Relaxed crystal structures

Ag2GaBS4 (I-4), relaxed in r2SCANh:
{"group": "I-4", "cell": {"a": 5.613, "c": 9.515}, "sites": [["Ag", "2a", 0, 0, 0], ["Ag", "2c", 0, 0.5, 0.25], ["Ga", "2b", 0, 0, 0.5], ["B", "2d", 0, 0.5, 0.75], ["S", "8g", 0.1841, 0.28, 0.6368]]}

Ag16Ga7B8AsS32 (I-4), relaxed in r2SCANh:
{"group": "I-4", "cell": {"a": 11.269, "c": 19.066}, "sites": [["Ag", "2a", 0, 0, 0], ["Ag", "2b", 0, 0, 0.5], ["Ag", "4f", 0, 0.5, 0.5005], ["Ag", "8g", 0.0019, 0.2498, 0.623], ["Ag", "8g", 0.002, 0.251, 0.1261], ["Ag", "8g", 0.2468, 0.7469, 0.2524], ["Ga", "2c", 0, 0.5, 0.25], ["Ga", "4e", 0, 0, 0.2508], ["Ga", "8g", 0.2477, 0.7494, 0.9993], ["B", "8g", 0.0003, 0.7496, 0.3759], ["B", "8g", 0.0048, 0.2451, 0.8767], ["As", "2d", 0, 0.5, 0.75], ["S", "8g", 0.0896, 0.8602, 0.8182], ["S", "8g", 0.0908, 0.3601, 0.3188], ["S", "8g", 0.0918, 0.8604, 0.3199], ["S", "8g", 0.1019, 0.3511, 0.8232], ["S", "8g", 0.1064, 0.6601, 0.9312], ["S", "8g", 0.1095, 0.1596, 0.4327], ["S", "8g", 0.1107, 0.6579, 0.4321], ["S", "8g", 0.1124, 0.1526, 0.9332]]}

YAg16Ga7B8S32 (I-4), relaxed in r2SCANh:
{"group": "I-4", "cell": {"a": 11.259, "c": 19.249}, "sites": [["Ag", "2a", 0, 0, 0], ["Ag", "2b", 0, 0, 0.5], ["Ag", "4f", 0, 0.5, 0], ["Ag", "8g", 0.0014, 0.2505, 0.1228], ["Ag", "8g", 0.0019, 0.2529, 0.6266], ["Ag", "8g", 0.2441, 0.2516, 0.7464], ["Y", "2c", 0, 0.5, 0.25], ["Ga", "2d", 0, 0.5, 0.75], ["Ga", "4e", 0, 0, 0.2493], ["Ga", "8g", 0.2465, 0.7484, 0.499], ["B", "8g", 0.0011, 0.7499, 0.8762], ["B", "8g", 0.009, 0.2413, 0.3785], ["S", "8g", 0.0879, 0.8614, 0.3194], ["S", "8g", 0.0899, 0.3595, 0.8186], ["S", "8g", 0.0924, 0.8608, 0.8201], ["S", "8g", 0.104, 0.6612, 0.431], ["S", "8g", 0.1059, 0.3458, 0.3254], ["S", "8g", 0.1088, 0.1602, 0.9332], ["S", "8g", 0.1114, 0.6585, 0.9322], ["S", "8g", 0.1142, 0.149, 0.435]]}

Ag16Ga8B8SeS31 (P1), relaxed in r2SCANh:
{"group": "P1", "cell": {"a": 11.228, "b": 11.269, "c": 12.388, "alpha": 63.1, "beta": 63.11, "gamma": 90}, "sites": [["Ag", "1a", 0, 0, 0], ["Ag", "1a", 0.8716, 0.1284, 0.2693], ["Ag", "1a", 0.0054, 0.0004, 0.511], ["Ag", "1a", 0.8816, 0.1222, 0.7642], ["Ag", "1a", 0.005, 0.5016, 0.0113], ["Ag", "1a", 0.8802, 0.6233, 0.2642], ["Ag", "1a", 0.0036, 0.4955, 0.5148], ["Ag", "1a", 0.881, 0.6245, 0.7624], ["Ag", "1a", 0.5025, 0.0019, 0.0125], ["Ag", "1a", 0.3804, 0.1245, 0.2609], ["Ag", "1a", 0.5067, 0.0026, 0.5106], ["Ag", "1a", 0.3807, 0.1256, 0.7638], ["Ag", "1a", 0.5046, 0.5016, 0.0119], ["Ag", "1a", 0.3819, 0.6236, 0.2624], ["Ag", "1a", 0.5045, 0.5012, 0.5119], ["Ag", "1a", 0.3849, 0.6289, 0.7588], ["Ga", "1a", 0.2568, 0.2576, 0.0083], ["Ga", "1a", 0.2558, 0.2503, 0.5125], ["Ga", "1a", 0.2549, 0.7495, 0.0128], ["Ga", "1a", 0.256, 0.7502, 0.5124], ["Ga", "1a", 0.7549, 0.2508, 0.0127], ["Ga", "1a", 0.7547, 0.2504, 0.5138], ["Ga", "1a", 0.7553, 0.75, 0.0122], ["Ga", "1a", 0.7556, 0.7497, 0.5132], ["B", "1a", 0.13, 0.8675, 0.2672], ["B", "1a", 0.1319, 0.8755, 0.7608], ["B", "1a", 0.1307, 0.376, 0.2628], ["B", "1a", 0.1316, 0.3781, 0.7606], ["B", "1a", 0.6303, 0.8746, 0.2628], ["B", "1a", 0.6307, 0.8758, 0.7625], ["B", "1a", 0.6303, 0.3757, 0.2625], ["B", "1a", 0.631, 0.3756, 0.7627], ["Se", "1a", 0.0883, 0.0429, 0.1462], ["S", "1a", 0.6827, 0.9087, 0.3772], ["S", "1a", 0.2794, 0.3229, 0.1497], ["S", "1a", 0.9631, 0.722, 0.3793], ["S", "1a", 0.0964, 0.042, 0.6476], ["S", "1a", 0.6826, 0.9107, 0.877], ["S", "1a", 0.2791, 0.3219, 0.6497], ["S", "1a", 0.9646, 0.7279, 0.8742], ["S", "1a", 0.0949, 0.5416, 0.1491], ["S", "1a", 0.6831, 0.4103, 0.3766], ["S", "1a", 0.2794, 0.8187, 0.151], ["S", "1a", 0.9639, 0.2276, 0.3778], ["S", "1a", 0.096, 0.5431, 0.6469], ["S", "1a", 0.6835, 0.4115, 0.8762], ["S", "1a", 0.2806, 0.8231, 0.6475], ["S", "1a", 0.9642, 0.231, 0.8734], ["S", "1a", 0.5963, 0.0416, 0.1484], ["S", "1a", 0.1836, 0.909, 0.3762], ["S", "1a", 0.7791, 0.3236, 0.1487], ["S", "1a", 0.4639, 0.727, 0.3748], ["S", "1a", 0.5952, 0.042, 0.6493], ["S", "1a", 0.1858, 0.9109, 0.8735], ["S", "1a", 0.7781, 0.3194, 0.6523], ["S", "1a", 0.4643, 0.7276, 0.8752], ["S", "1a", 0.5957, 0.5419, 0.1485], ["S", "1a", 0.1846, 0.4111, 0.3758], ["S", "1a", 0.7777, 0.8186, 0.1515], ["S", "1a", 0.4642, 0.2275, 0.3743], ["S", "1a", 0.5966, 0.5417, 0.648], ["S", "1a", 0.1862, 0.4175, 0.8709], ["S", "1a", 0.7792, 0.822, 0.6498], ["S", "1a", 0.464, 0.2292, 0.8755]]}

Ag16ZnGa6B8PoS32 (I-4), relaxed in r2SCAN:
{"group": "I-4", "cell": {"a": 11.235, "c": 19.407}, "sites": [["Ag", "2a", 0, 0, 0], ["Ag", "2b", 0, 0, 0.5], ["Ag", "4f", 0, 0.5, -0.0019], ["Ag", "8g", 0.0054, 0.2438, 0.1198], ["Ag", "8g", 0.0019, 0.256, 0.628], ["Ag", "8g", 0.2408, 0.2574, 0.7464], ["Po", "2c", 0, 0.5, 0.25], ["Zn", "2d", 0, 0.5, 0.75], ["Ga", "4e", 0, 0, 0.25], ["Ga", "8g", 0.2486, 0.7492, 0.4987], ["B", "8g", -0.0032, 0.7497, 0.8758], ["B", "8g", 0.005, 0.2421, 0.3789], ["S", "8g", 0.0898, 0.8597, 0.3192], ["S", "8g", 0.0904, 0.3588, 0.8201], ["S", "8g", 0.0911, 0.8608, 0.8197], ["S", "8g", 0.1048, 0.6593, 0.4317], ["S", "8g", 0.112, 0.3446, 0.3282], ["S", "8g", 0.1092, 0.1582, 0.9343], ["S", "8g", 0.1105, 0.6587, 0.9317], ["S", "8g", 0.1135, 0.1498, 0.4339]]}

Ag16ScGa7B8S32 (I-4), relaxed in r2SCANh:
{"group": "I-4", "cell": {"a": 11.242, "c": 19.156}, "sites": [["Ag", "2a", 0, 0, 0], ["Ag", "2b", 0, 0, 0.5], ["Ag", "4f", 0, 0.5, 0.5005], ["Ag", "8g", 0.0002, 0.2542, 0.1262], ["Ag", "8g", 0.0002, 0.7465, 0.625], ["Ag", "8g", 0.2468, 0.2484, 0.7483], ["Sc", "2c", 0, 0.5, 0.25], ["Ga", "2d", 0, 0.5, 0.75], ["Ga", "4e", 0, 0, 0.2503], ["Ga", "8g", 0.2484, 0.2507, 0.0002], ["B", "8g", 0.0004, 0.7512, 0.8751], ["B", "8g", 0.0042, 0.2438, 0.3779], ["S", "8g", 0.0909, 0.359, 0.8182], ["S", "8g", 0.0909, 0.8623, 0.3203], ["S", "8g", 0.0928, 0.8609, 0.8186], ["S", "8g", 0.0955, 0.3508, 0.3215], ["S", "8g", 0.1071, 0.6598, 0.4319], ["S", "8g", 0.1103, 0.1573, 0.9313], ["S", "8g", 0.1099, 0.6594, 0.9318], ["S", "8g", 0.1124, 0.1531, 0.4342]]}

Ag16Ga7SbB8S32 (I-4), relaxed in r2SCANh:
{"group": "I-4", "cell": {"a": 11.274, "c": 19.205}, "sites": [["Ag", "2a", 0, 0, 0], ["Ag", "2b", 0, 0, 0.5], ["Ag", "4f", 0, 0.5, 0.5009], ["Ag", "8g", 0.0032, 0.2472, 0.6199], ["Ag", "8g", 0.0041, 0.2509, 0.1278], ["Ag", "8g", 0.2444, 0.2554, 0.2459], ["Ga", "2c", 0, 0.5, 0.25], ["Ga", "4e", 0, 0, 0.2516], ["Ga", "8g", 0.2452, 0.7495, 0.9988], ["Sb", "2d", 0, 0.5, 0.75], ["B", "8g", 0.001, 0.7486, 0.3768], ["B", "8g", 0.0093, 0.2422, 0.8777], ["S", "8g", 0.0868, 0.8593, 0.8175], ["S", "8g", 0.0898, 0.3604, 0.3191], ["S", "8g", 0.0916, 0.8605, 0.3211], ["S", "8g", 0.1034, 0.6618, 0.9307], ["S", "8g", 0.1082, 0.1622, 0.4344], ["S", "8g", 0.1114, 0.3457, 0.8273], ["S", "8g", 0.1122, 0.6572, 0.4325], ["S", "8g", 0.1141, 0.1482, 0.934]]}

Ag16BiGa7B8S32 (I-4), relaxed in r2SCANh:
{"group": "I-4", "cell": {"a": 11.282, "c": 19.218}, "sites": [["Ag", "2a", 0, 0, 0], ["Ag", "2b", 0, 0, 0.5], ["Ag", "4f", 0, 0.5, 0.0013], ["Ag", "8g", 0.0035, 0.2451, 0.1183], ["Ag", "8g", 0.0052, 0.2502, 0.6286], ["Ag", "8g", 0.2435, 0.7437, 0.7545], ["Bi", "2c", 0, 0.5, 0.25], ["Ga", "2d", 0, 0.5, 0.75], ["Ga", "4e", 0, 0, 0.2479], ["Ga", "8g", 0.244, 0.7497, 0.4985], ["B", "8g", 0.0014, 0.7479, 0.8772], ["B", "8g", 0.011, 0.2417, 0.3777], ["S", "8g", 0.0855, 0.8586, 0.3168], ["S", "8g", 0.0894, 0.3607, 0.8193], ["S", "8g", 0.0915, 0.8603, 0.8217], ["S", "8g", 0.1024, 0.6623, 0.4303], ["S", "8g", 0.1074, 0.1636, 0.9352], ["S", "8g", 0.1129, 0.6566, 0.9326], ["S", "8g", 0.1147, 0.1468, 0.434], ["S", "8g", 0.1149, 0.3445, 0.3287]]}

Ag16BiGa7B8S32 (I-4), relaxed in HSE06:
{"group": "I-4", "cell": {"a": 11.282, "c": 19.377}, "sites": [["Ag", "2a", 0, 0, 0], ["Ag", "2b", 0, 0, 0.5], ["Ag", "4f", 0, 0.5, 0.0009], ["Ag", "8g", 0.0033, 0.2461, 0.1193], ["Ag", "8g", 0.004, 0.2509, 0.6274], ["Ag", "8g", 0.2444, 0.7446, 0.7537], ["Bi", "2c", 0, 0.5, 0.25], ["Ga", "2d", 0, 0.5, 0.75], ["Ga", "4e", 0, 0, 0.2485], ["Ga", "8g", 0.245, 0.7494, 0.4987], ["B", "8g", 0.0014, 0.7484, 0.8768], ["B", "8g", 0.0097, 0.2416, 0.378], ["S", "8g", 0.0863, 0.8588, 0.3177], ["S", "8g", 0.0893, 0.36, 0.8193], ["S", "8g", 0.0915, 0.8601, 0.8213], ["S", "8g", 0.1027, 0.6622, 0.4305], ["S", "8g", 0.1073, 0.1628, 0.9343], ["S", "8g", 0.1121, 0.6573, 0.9322], ["S", "8g", 0.1129, 0.3442, 0.3287], ["S", "8g", 0.1139, 0.1478, 0.4341]]}

Ag16Ga8B8OS31 (P1), relaxed in r2SCANh:
{"group": "P1", "cell": {"a": 11.278, "b": 11.176, "c": 12.368, "alpha": 62.54, "beta": 62.87, "gamma": 90.27}, "sites": [["Ag", "1a", 0, 0, 0], ["Ag", "1a", 0.8518, 0.1395, 0.2296], ["Ag", "1a", -0.0022, -0.0038, 0.479], ["Ag", "1a", 0.8667, 0.1384, 0.7234], ["Ag", "1a", 0.0027, 0.4972, -0.0249], ["Ag", "1a", 0.872, 0.6361, 0.2188], ["Ag", "1a", -0.0003, 0.5215, 0.4638], ["Ag", "1a", 0.871, 0.6352, 0.7218], ["Ag", "1a", 0.5058, -0.002, -0.0308], ["Ag", "1a", 0.3695, 0.1322, 0.231], ["Ag", "1a", 0.493, -0.0064, 0.4765], ["Ag", "1a", 0.3669, 0.1267, 0.7258], ["Ag", "1a", 0.4952, 0.4944, -0.0242], ["Ag", "1a", 0.3612, 0.6316, 0.2314], ["Ag", "1a", 0.4952, 0.4959, 0.4755], ["Ag", "1a", 0.3586, 0.6153, 0.7348], ["Ga", "1a", 0.2361, 0.2243, -0.0082], ["Ga", "1a", 0.2403, 0.2508, 0.4767], ["Ga", "1a", 0.2475, 0.7528, -0.0257], ["Ga", "1a", 0.242, 0.7538, 0.4765], ["Ga", "1a", 0.7415, 0.2523, -0.0276], ["Ga", "1a", 0.7433, 0.2527, 0.4721], ["Ga", "1a", 0.7411, 0.7521, -0.0251], ["Ga", "1a", 0.7467, 0.7546, 0.4687], ["B", "1a", 0.131, 0.9095, 0.1996], ["B", "1a", 0.1139, 0.8753, 0.732], ["B", "1a", 0.1166, 0.3734, 0.2252], ["B", "1a", 0.1151, 0.3695, 0.7311], ["B", "1a", 0.6175, 0.88, 0.2222], ["B", "1a", 0.6182, 0.876, 0.7225], ["B", "1a", 0.6146, 0.3808, 0.2238], ["B", "1a", 0.6173, 0.3781, 0.722], ["O", "1a", 0.1234, 0.0387, 0.1095], ["S", "1a", 0.6781, 0.9193, 0.3296], ["S", "1a", 0.2631, 0.3189, 0.1118], ["S", "1a", 0.9584, 0.7491, 0.3207], ["S", "1a", 0.0774, 0.0411, 0.6188], ["S", "1a", 0.6791, 0.9148, 0.8287], ["S", "1a", 0.2643, 0.3223, 0.6128], ["S", "1a", 0.9486, 0.7224, 0.8463], ["S", "1a", 0.0827, 0.5427, 0.1137], ["S", "1a", 0.676, 0.4171, 0.3315], ["S", "1a", 0.2715, 0.8299, 0.1058], ["S", "1a", 0.9497, 0.2214, 0.3387], ["S", "1a", 0.0803, 0.5401, 0.618], ["S", "1a", 0.6749, 0.4149, 0.8314], ["S", "1a", 0.2621, 0.8198, 0.6196], ["S", "1a", 0.9488, 0.2167, 0.8494], ["S", "1a", 0.5772, 0.0448, 0.1131], ["S", "1a", 0.1777, 0.9188, 0.3337], ["S", "1a", 0.7632, 0.3357, 0.1017], ["S", "1a", 0.4508, 0.727, 0.3448], ["S", "1a", 0.5803, 0.0431, 0.6112], ["S", "1a", 0.1661, 0.9106, 0.8466], ["S", "1a", 0.7698, 0.3321, 0.6026], ["S", "1a", 0.4517, 0.7243, 0.8389], ["S", "1a", 0.5728, 0.5456, 0.1159], ["S", "1a", 0.1665, 0.4089, 0.3405], ["S", "1a", 0.766, 0.8309, 0.106], ["S", "1a", 0.4499, 0.226, 0.3454], ["S", "1a", 0.5802, 0.5452, 0.6108], ["S", "1a", 0.1668, 0.3915, 0.8518], ["S", "1a", 0.7666, 0.8254, 0.607], ["S", "1a", 0.4518, 0.222, 0.8404]]}

Ag16Ga7AlB8S32 (I-4), relaxed in r2SCANh:
{"group": "I-4", "cell": {"a": 11.229, "c": 18.998}, "sites": [["Ag", "2a", 0, 0, 0], ["Ag", "2b", 0, 0, 0.5], ["Ag", "4f", 0, 0.5, 0.0002], ["Ag", "8g", 0.0006, 0.2507, 0.1246], ["Ag", "8g", 0.0009, 0.2516, 0.6264], ["Ag", "8g", 0.2488, 0.2498, 0.7499], ["Ga", "2c", 0, 0.5, 0.25], ["Ga", "4e", 0, 0, 0.2497], ["Ga", "8g", 0.2496, 0.2497, 0.5001], ["Al", "2d", 0, 0.5, 0.75], ["B", "8g", 0, 0.2495, 0.3748], ["B", "8g", 0.0003, 0.2498, 0.8752], ["S", "8g", 0.0895, 0.64, 0.8172], ["S", "8g", 0.0925, 0.1394, 0.819], ["S", "8g", 0.0924, 0.14, 0.318], ["S", "8g", 0.0921, 0.6403, 0.3183], ["S", "8g", 0.1096, 0.3416, 0.4316], ["S", "8g", 0.1102, 0.3424, 0.9317], ["S", "8g", 0.1098, 0.8418, 0.9319], ["S", "8g", 0.1102, 0.8428, 0.4311]]}

Ag16Ga7SbB8S32 (P1), no spin, relaxed in r2SCANh:
{"group": "P1", "cell": {"a": 11.131, "b": 11.331, "c": 12.466, "alpha": 62.1, "beta": 64.25, "gamma": 89.91}, "sites": [["Ag", "1a", 0.9993, 0.9992, 0.9952], ["Ag", "1a", 0.8918, 0.1464, 0.242], ["Ag", "1a", 0.0033, 0.0096, 0.49], ["Ag", "1a", 0.8859, 0.1343, 0.7447], ["Ag", "1a", 1.0144, 0.4971, 0.0023], ["Ag", "1a", 0.8801, 0.6403, 0.2442], ["Ag", "1a", 0.0144, 0.5248, 0.509], ["Ag", "1a", 0.8673, 0.6196, 0.7605], ["Ag", "1a", 0.5136, 1.0213, -0.0223], ["Ag", "1a", 0.3779, 0.1367, 0.2513], ["Ag", "1a", 0.5021, 0.0036, 0.4886], ["Ag", "1a", 0.3878, 0.115, 0.7102], ["Ag", "1a", 0.5091, 0.509, 0.9861], ["Ag", "1a", 0.3848, 0.633, 0.2502], ["Ag", "1a", 0.5038, 0.5042, 0.4897], ["Ag", "1a", 0.3859, 0.6197, 0.7538], ["Sb", "1a", 0.2976, 0.234, 1.0056], ["Ga", "1a", 0.2509, 0.2591, 0.5017], ["Ga", "1a", 0.2597, 0.7618, 0.9972], ["Ga", "1a", 0.2554, 0.759, 0.5016], ["Ga", "1a", 0.7525, 0.2565, -0.0026], ["Ga", "1a", 0.7616, 0.2632, 0.4926], ["Ga", "1a", 0.7551, 0.7571, -0.0052], ["Ga", "1a", 0.7573, 0.7618, 0.4924], ["B", "1a", 0.129, 0.8802, 0.2476], ["B", "1a", 0.1278, 0.8799, 0.7485], ["B", "1a", 0.1292, 0.398, 0.2581], ["B", "1a", 0.132, 0.3764, 0.7558], ["B", "1a", 0.6268, 0.8855, 0.2452], ["B", "1a", 0.6362, 0.8846, 0.7398], ["B", "1a", 0.629, 0.3858, 0.2449], ["B", "1a", 0.6442, 0.3819, 0.7251], ["S", "1a", 0.0873, 0.0418, 0.1346], ["S", "1a", 0.6901, 0.927, 0.3495], ["S", "1a", 0.2732, 0.3463, 0.1538], ["S", "1a", 0.964, 0.7336, 0.3607], ["S", "1a", 0.0942, 0.048, 0.6307], ["S", "1a", 0.6883, 0.9217, 0.8525], ["S", "1a", 0.2763, 0.3267, 0.6394], ["S", "1a", 0.9627, 0.7293, 0.8651], ["S", "1a", 0.0926, 0.5598, 0.1374], ["S", "1a", 0.6874, 0.4232, 0.3535], ["S", "1a", 0.2839, 0.8354, 0.1317], ["S", "1a", 0.9688, 0.2444, 0.3599], ["S", "1a", 0.0942, 0.5492, 0.6537], ["S", "1a", 0.6737, 0.4076, 0.8583], ["S", "1a", 0.2777, 0.8248, 0.6413], ["S", "1a", 0.9621, 0.2332, 0.8651], ["S", "1a", 0.5885, 0.0512, 0.1308], ["S", "1a", 0.1823, 0.9181, 0.3605], ["S", "1a", 0.7756, 0.3323, 0.1314], ["S", "1a", 0.4609, 0.7364, 0.3639], ["S", "1a", 0.6125, 0.0512, 0.6125], ["S", "1a", 0.1801, 0.9174, 0.8608], ["S", "1a", 0.802, 0.3428, 0.6149], ["S", "1a", 0.4654, 0.7406, 0.8543], ["S", "1a", 0.5918, 0.5517, 0.1293], ["S", "1a", 0.1767, 0.4286, 0.3753], ["S", "1a", 0.771, 0.8291, 0.1342], ["S", "1a", 0.4608, 0.2377, 0.3644], ["S", "1a", 0.6023, 0.5528, 0.62], ["S", "1a", 0.1911, 0.4029, 0.872], ["S", "1a", 0.7813, 0.8238, 0.6348], ["S", "1a", 0.4954, 0.2363, 0.7951]]}

Ag16BiGa7B8S32 (P1), no spin, relaxed in r2SCANh:
{"group": "P1", "cell": {"a": 11.191, "b": 11.312, "c": 12.491, "alpha": 62.49, "beta": 63.77, "gamma": 89.63}, "sites": [["Ag", "1a", 0.9993, 0.9992, 0.9952], ["Ag", "1a", 0.8754, 0.1387, 0.2579], ["Ag", "1a", 0.0045, 0.0101, 0.4952], ["Ag", "1a", 0.8847, 0.1308, 0.7509], ["Ag", "1a", 0.0055, 0.5047, 0.0068], ["Ag", "1a", 0.8827, 0.6371, 0.2464], ["Ag", "1a", 0.0164, 0.5171, 0.5105], ["Ag", "1a", 0.8635, 0.6199, 0.7666], ["Ag", "1a", 0.5114, 0.0139, 0.9934], ["Ag", "1a", 0.3758, 0.1327, 0.2606], ["Ag", "1a", 0.501, 0.0052, 0.498], ["Ag", "1a", 0.3897, 0.1221, 0.7189], ["Ag", "1a", 0.5234, 0.5233, 0.9823], ["Ag", "1a", 0.3829, 0.6397, 0.2481], ["Ag", "1a", 0.5043, 0.504, 0.4989], ["Ag", "1a", 0.3857, 0.6255, 0.7513], ["Bi", "1a", 0.2771, 0.2332, 0.0136], ["Ga", "1a", 0.2533, 0.2613, 0.505], ["Ga", "1a", 0.2603, 0.7627, 0.9976], ["Ga", "1a", 0.2527, 0.759, 0.5028], ["Ga", "1a", 0.7527, 0.2542, 1.0039], ["Ga", "1a", 0.7679, 0.2637, 0.4935], ["Ga", "1a", 0.7554, 0.7583, 0.9997], ["Ga", "1a", 0.7558, 0.7557, 0.4999], ["B", "1a", 0.1185, 0.8746, 0.2554], ["B", "1a", 0.1296, 0.8832, 0.7491], ["B", "1a", 0.138, 0.3962, 0.2565], ["B", "1a", 0.1282, 0.3825, 0.7567], ["B", "1a", 0.6246, 0.8811, 0.2537], ["B", "1a", 0.6379, 0.8861, 0.7425], ["B", "1a", 0.6302, 0.3855, 0.2513], ["B", "1a", 0.6465, 0.3782, 0.7326], ["S", "1a", 0.0618, 0.0266, 0.1549], ["S", "1a", 0.6815, 0.9168, 0.3639], ["S", "1a", 0.2914, 0.3501, 0.1525], ["S", "1a", 0.9602, 0.7229, 0.3705], ["S", "1a", 0.0964, 0.0513, 0.6327], ["S", "1a", 0.6868, 0.9201, 0.8586], ["S", "1a", 0.2754, 0.3304, 0.6428], ["S", "1a", 0.9637, 0.7344, 0.8653], ["S", "1a", 0.0996, 0.5575, 0.1367], ["S", "1a", 0.6888, 0.4223, 0.3599], ["S", "1a", 0.2786, 0.8377, 0.1331], ["S", "1a", 0.9763, 0.245, 0.3579], ["S", "1a", 0.0896, 0.5522, 0.6525], ["S", "1a", 0.6752, 0.4048, 0.8655], ["S", "1a", 0.2775, 0.8277, 0.6399], ["S", "1a", 0.9623, 0.2342, 0.8681], ["S", "1a", 0.5879, 0.0489, 0.1412], ["S", "1a", 0.1793, 0.9167, 0.3625], ["S", "1a", 0.7759, 0.3307, 0.1379], ["S", "1a", 0.459, 0.7332, 0.3676], ["S", "1a", 0.615, 0.0536, 0.6169], ["S", "1a", 0.1842, 0.9204, 0.8598], ["S", "1a", 0.8041, 0.3388, 0.6203], ["S", "1a", 0.4677, 0.7434, 0.8534], ["S", "1a", 0.5943, 0.5523, 0.1363], ["S", "1a", 0.1829, 0.4293, 0.3736], ["S", "1a", 0.7713, 0.8278, 0.14], ["S", "1a", 0.4631, 0.2383, 0.37], ["S", "1a", 0.6016, 0.5472, 0.6306], ["S", "1a", 0.1837, 0.4169, 0.868], ["S", "1a", 0.7833, 0.8252, 0.6368], ["S", "1a", 0.4995, 0.2303, 0.8104]]}
